Relaxed structures: P42/mnm TiO2(100) on P-31m BaSb2O6(11-20)

4 cells of TiO2(100) on 1 of BaSb2O6(11-20), with [001] along [0001]; the film is strained by +0.3% and −2.6% in the plane and +1.1% along its normal. The learned potential PET-MAD placed the film on the substrate, for up to three pairs of terminations. DFT then relaxed up to 6 Å on each side of the interface, with the rest of the substrate held and the rest of the film rigid, and the same atoms of each slab alone.

The interface (7 Ba, 106 O, 14 Sb and 32 Ti atoms), relaxed in r2SCAN+rVV10:
159
Lattice="5.7583 0 0 0 9.2031 0 0 0 50.4" pbc="T T F"
O 3.975 1.765 6.536
O 3.968 7.436 6.532
O 4.524 4.601 7.352
Ba 5.619 9.2 7.561
Sb 3.295 3.063 7.662
O 2.006 4.6 7.733
Sb 3.294 6.137 7.661
O 1.864 1.932 8.6
O 1.864 7.271 8.599
O 4.148 2.797 9.409
O 4.148 6.406 9.406
O 3.994 0 9.655
Ba 0.183 4.601 10.08
Sb 2.878 1.539 10.291
Sb 2.878 7.663 10.29
O 1.72 -0.001 10.828
O 1.754 2.828 11.314
O 1.754 6.376 11.314
O 4 1.768 11.934
O 4 7.435 11.934
O 4 4.602 12.34
Ba 0 0 12.955
Sb 2.879 3.068 12.955
Sb 2.879 6.135 12.955
O 1.758 4.602 13.57
O 1.758 1.768 13.976
O 1.758 7.435 13.976
O 4 2.833 14.591
O 4 6.37 14.591
O 4 0 14.997
Sb 2.879 1.534 15.612
Ba 0 4.602 15.612
Sb 2.879 7.669 15.612
O 1.758 0 16.226
O 1.758 2.833 16.633
O 1.758 6.37 16.633
O 4 1.768 17.247
O 4 7.435 17.247
O 4 4.602 17.654
Ba 0 0 18.268
Sb 2.879 3.068 18.268
Sb 2.879 6.135 18.268
O 1.758 4.602 18.883
O 1.832 7.538 19.195
O 1.803 1.724 19.253
O 3.971 2.842 19.945
O 3.985 6.383 19.926
O 4.082 0.041 20.471
Sb 2.866 7.717 20.878
Sb 2.849 1.549 20.95
Ba 5.65 4.552 21.056
O 1.73 0.005 21.482
O 1.534 6.517 21.717
O 1.568 2.671 21.888
O 3.778 7.381 22.639
O 3.823 1.843 22.724
O 3.719 4.614 22.99
Sb 2.46 6.059 23.363
Ba 5.67 0.045 23.451
Sb 2.527 3.088 23.611
O 1.232 4.571 23.564
O 1.58 7.026 24.694
O 1.506 1.922 24.768
O 3.181 3.673 25.45
O 3.278 8.645 25.794
O 0.152 3.986 25.876
O 0.189 8.707 25.896
Ti 1.498 2.944 26.467
Ti 1.759 7.851 26.452
Ti 4.503 3.288 26.791
Ti 4.594 7.91 26.886
O 0.127 2.047 27.394
O 0.255 6.702 27.413
O 3.1 6.72 27.388
O 3.065 2.13 27.471
O 1.689 4.469 28.033
O 4.509 4.501 28.114
O 1.659 9.126 28.1
O 4.527 9.085 28.244
Ti 3.023 0.906 28.916
Ti 2.976 5.447 28.872
Ti 0.179 5.577 28.941
Ti 0.204 0.902 29.054
O 4.541 1.837 29.842
O 1.644 6.418 29.817
O 4.544 6.447 29.808
O 1.643 1.822 29.85
O 0.216 4.107 30.376
O 3.087 4.116 30.389
O 0.22 8.733 30.408
O 3.08 8.721 30.417
Ti 1.651 3.213 31.287
Ti 4.531 3.213 31.287
Ti 1.651 7.814 31.287
Ti 4.531 7.814 31.287
O 0.211 2.328 32.212
O 3.09 2.328 32.212
O 0.211 6.929 32.212
O 3.09 6.929 32.212
O 1.65 0.032 32.676
O 4.529 0.032 32.676
O 1.65 4.633 32.676
O 4.529 4.633 32.676
Ti 0.211 0.912 33.606
Ti 3.09 0.912 33.606
Ti 0.211 5.513 33.606
Ti 3.09 5.513 33.606
O 1.651 1.796 34.532
O 4.53 1.796 34.532
O 1.651 6.397 34.532
O 4.53 6.397 34.532
O 0.213 4.091 34.995
O 3.092 4.091 34.995
O 0.213 8.692 34.995
O 3.092 8.692 34.995
Ti 1.651 3.213 35.926
Ti 4.531 3.213 35.926
Ti 1.651 7.814 35.926
Ti 4.531 7.814 35.926
O 0.211 2.328 36.852
O 3.09 2.328 36.852
O 0.211 6.929 36.852
O 3.09 6.929 36.852
O 1.65 0.032 37.316
O 4.529 0.032 37.316
O 1.65 4.633 37.316
O 4.529 4.633 37.316
Ti 0.211 0.912 38.246
Ti 3.09 0.912 38.246
Ti 0.211 5.513 38.246
Ti 3.09 5.513 38.246
O 1.651 1.768 39.165
O 4.531 1.768 39.165
O 1.651 6.369 39.165
O 4.531 6.369 39.165
O 0.212 4.071 39.674
O 3.091 4.071 39.674
O 0.212 8.672 39.674
O 3.091 8.672 39.674
Ti 1.646 3.241 40.591
Ti 4.525 3.241 40.591
Ti 1.646 7.843 40.591
Ti 4.525 7.843 40.591
O 0.212 2.2 41.459
O 3.091 2.2 41.459
O 0.212 6.801 41.459
O 3.091 6.801 41.459
O 1.653 4.391 42.059
O 4.532 4.391 42.059
O 1.653 8.992 42.059
O 4.532 8.992 42.059
Ti 0.209 0.988 42.839
Ti 3.088 0.988 42.839
Ti 0.209 5.589 42.839
Ti 3.088 5.589 42.839
O 1.649 1.486 43.846
O 4.528 1.486 43.846
O 1.649 6.088 43.846
O 4.528 6.088 43.846

The strained slab of P42/mnm TiO2(100) alone (64 O and 32 Ti atoms), relaxed in r2SCAN+rVV10:
96
Lattice="5.7583 0 0 0 9.2031 0 0 0 32" pbc="T T F"
O 0.198 3.788 6.921
O 3.077 3.788 6.921
O 0.198 8.39 6.921
O 3.077 8.39 6.921
Ti 1.637 3.284 7.925
Ti 4.516 3.284 7.926
Ti 1.637 7.886 7.926
Ti 4.516 7.886 7.926
O 0.198 2.092 8.708
O 3.077 2.092 8.708
O 0.198 6.694 8.708
O 3.077 6.694 8.708
O 1.638 4.494 9.316
O 4.517 4.494 9.316
O 1.638 9.095 9.316
O 4.517 9.095 9.316
Ti 0.198 0.934 10.176
Ti 3.077 0.934 10.176
Ti 0.199 5.535 10.175
Ti 3.078 5.536 10.176
O 1.638 1.781 11.089
O 4.517 1.781 11.089
O 1.638 6.382 11.089
O 4.517 6.382 11.089
O 0.198 4.08 11.608
O 3.077 4.08 11.608
O 0.198 8.681 11.608
O 3.077 8.681 11.608
Ti 1.638 3.212 12.521
Ti 4.518 3.212 12.521
Ti 1.638 7.813 12.521
Ti 4.518 7.813 12.521
O 0.198 2.327 13.447
O 3.077 2.327 13.447
O 0.198 6.928 13.447
O 3.077 6.928 13.447
O 1.637 0.031 13.911
O 4.516 0.031 13.911
O 1.637 4.632 13.911
O 4.516 4.632 13.911
Ti 0.198 0.911 14.84
Ti 3.077 0.911 14.84
Ti 0.198 5.512 14.84
Ti 3.077 5.512 14.84
O 1.638 1.795 15.767
O 4.517 1.795 15.767
O 1.638 6.396 15.767
O 4.517 6.396 15.767
O 0.2 4.09 16.23
O 3.079 4.09 16.23
O 0.2 8.691 16.23
O 3.079 8.691 16.23
Ti 1.638 3.212 17.161
Ti 4.518 3.212 17.161
Ti 1.638 7.813 17.161
Ti 4.518 7.813 17.161
O 0.198 2.327 18.086
O 3.077 2.327 18.086
O 0.198 6.928 18.086
O 3.077 6.928 18.086
O 1.637 0.031 18.55
O 4.516 0.031 18.55
O 1.637 4.632 18.55
O 4.516 4.632 18.55
Ti 0.198 0.911 19.48
Ti 3.077 0.911 19.48
Ti 0.198 5.512 19.48
Ti 3.077 5.512 19.48
O 1.638 1.767 20.399
O 4.518 1.767 20.399
O 1.638 6.368 20.399
O 4.518 6.368 20.399
O 0.199 4.07 20.908
O 3.078 4.07 20.908
O 0.199 8.671 20.908
O 3.078 8.671 20.908
Ti 1.633 3.24 21.825
Ti 4.512 3.24 21.825
Ti 1.633 7.842 21.825
Ti 4.512 7.842 21.825
O 0.199 2.199 22.693
O 3.078 2.199 22.693
O 0.199 6.8 22.693
O 3.078 6.8 22.693
O 1.64 4.39 23.294
O 4.519 4.39 23.294
O 1.64 8.991 23.294
O 4.519 8.991 23.294
Ti 0.196 0.987 24.073
Ti 3.075 0.987 24.073
Ti 0.196 5.588 24.073
Ti 3.075 5.588 24.073
O 1.636 1.485 25.081
O 4.515 1.485 25.081
O 1.636 6.087 25.081
O 4.515 6.087 25.081
